Relaxed structures from a DFT study of the aqueous cleavage of the Ti-O bond of TiF3-OTi(OH)3 (a cluster model of TiO2) by F⁻; 3 further explicit waters

They can include metastable forms and fragments. Learned potentials proposed many of the starting structures.

The reactants' complex (4 F, 9 H, 7 O and 2 Ti atoms, charge -1, singlet), relaxed in B3LYP-D4 in a continuum of water:
22
pbc="F F F"
O -0.698 2.036 -0.111
Ti -1.337 1.001 1.189
O -0.016 0.342 2.232
O -2.515 1.902 2.255
O -2.154 -0.462 0.354
Ti -1.826 -1.714 -0.836
F -1.06 -3.185 -0.063
F -3.453 -2.562 -0.923
F -2.014 -1.08 -2.54
F 0.765 1.128 -1.943
O 0.172 -1.206 -1.175
O 3.021 1.002 -0.61
O 1.931 -0.966 0.87
H -0.095 1.726 -0.871
H 0.754 -0.142 1.831
H -3.001 2.691 1.963
H 0.795 -1.304 -0.41
H 0.377 -0.29 -1.559
H 3.134 1.832 -0.123
H 2.194 1.126 -1.151
H 2.562 -1.613 1.219
H 2.464 -0.264 0.404

The products' complex (4 F, 9 H, 7 O and 2 Ti atoms, charge -1, singlet), relaxed in B3LYP-D4 in a continuum of water:
22
pbc="F F F"
O 2.015 -0.78 -0.369
Ti 1.827 0.809 -1.161
O 1.223 1.956 0.194
O 3.383 1.428 -1.897
O 0.59 0.731 -2.469
Ti -1.475 0.098 2.407
F -2.84 1.246 2.873
F -1.385 -0.424 4.184
F -2.07 0.301 0.622
F -1.234 -1.708 1.969
O 0.055 0.97 2.292
O 0.007 -2.511 -0.335
O -1.581 -0.727 -1.796
H 1.289 -1.479 -0.338
H 0.956 2.868 -0.004
H 4.265 1.182 -1.576
H -0.256 0.227 -2.323
H 0.489 1.37 1.467
H -0.424 -2.331 0.527
H -0.577 -2.054 -0.979
H -2.374 -0.847 -2.34
H -1.883 -0.327 -0.947

An intermediate (4 F, 9 H, 7 O and 2 Ti atoms, charge -1, singlet), relaxed in B3LYP-D4 in a continuum of water:
22
pbc="F F F"
O -2.535 -0.393 0.086
Ti -1.523 0.846 0.954
O -0.818 0.058 2.488
O -2.618 2.255 1.362
O -0.121 1.29 -0.033
Ti 1.286 1.332 -1.284
F 2.136 2.696 -0.358
F 0.554 -0.184 -2.184
F 2.855 1.063 -2.272
F 0.512 2.477 -2.479
O 2.254 -0.065 0.054
O -0.795 -2.173 -1.05
O 0.763 -1.882 1.248
H -2.051 -1.125 -0.372
H -1.393 -0.211 3.222
H -2.358 3.189 1.33
H 1.701 -0.771 0.516
H 3.021 -0.516 -0.331
H -0.963 -2.927 -1.634
H -0.286 -1.515 -1.58
H 0.202 -1.304 1.815
H 0.177 -2.141 0.503

An intermediate (4 F, 9 H, 7 O and 2 Ti atoms, charge -1, singlet), relaxed in B3LYP-D4 in a continuum of water:
22
pbc="F F F"
O 0.56 3.083 0.426
Ti -0.359 1.567 -0.146
O -0.467 1.484 -2.034
O -1.886 1.538 0.527
O 0.545 -0.091 0.33
Ti 2.235 -0.748 -0.571
F 3.153 -0.785 0.99
F 3.66 -1.261 -1.599
F 2.459 1.052 -0.945
F 1.549 -2.446 -0.459
O 1.106 -0.645 -2.445
O -0.86 -1.875 1.687
O -3.009 -0.282 2.166
H 0.157 3.718 1.036
H -1.327 1.464 -2.48
H 0.028 -0.783 0.846
H 0.59 -1.441 -2.651
H -0.426 -2.104 2.523
H -2.671 0.424 1.554
H -1.676 -1.372 1.94
H 0.459 0.119 -2.444
H -3.82 -0.612 1.751

A reactant or product on its own (3 F, 3 H, 4 O and 2 Ti atoms, singlet), relaxed in B3LYP-D4 in a continuum of water:
12
pbc="F F F"
O -1.407 1.266 -1.791
Ti -0.388 0.017 -0.986
O 1.245 -0.061 -1.739
O -1.182 -1.597 -1.048
O -0.177 0.498 0.816
Ti 0.642 0.238 2.329
F 2.309 0.868 2.196
F -0.246 1.099 3.619
F 0.688 -1.515 2.678
H -2.267 1.127 -2.221
H 1.584 0.486 -2.467
H -0.802 -2.424 -1.386
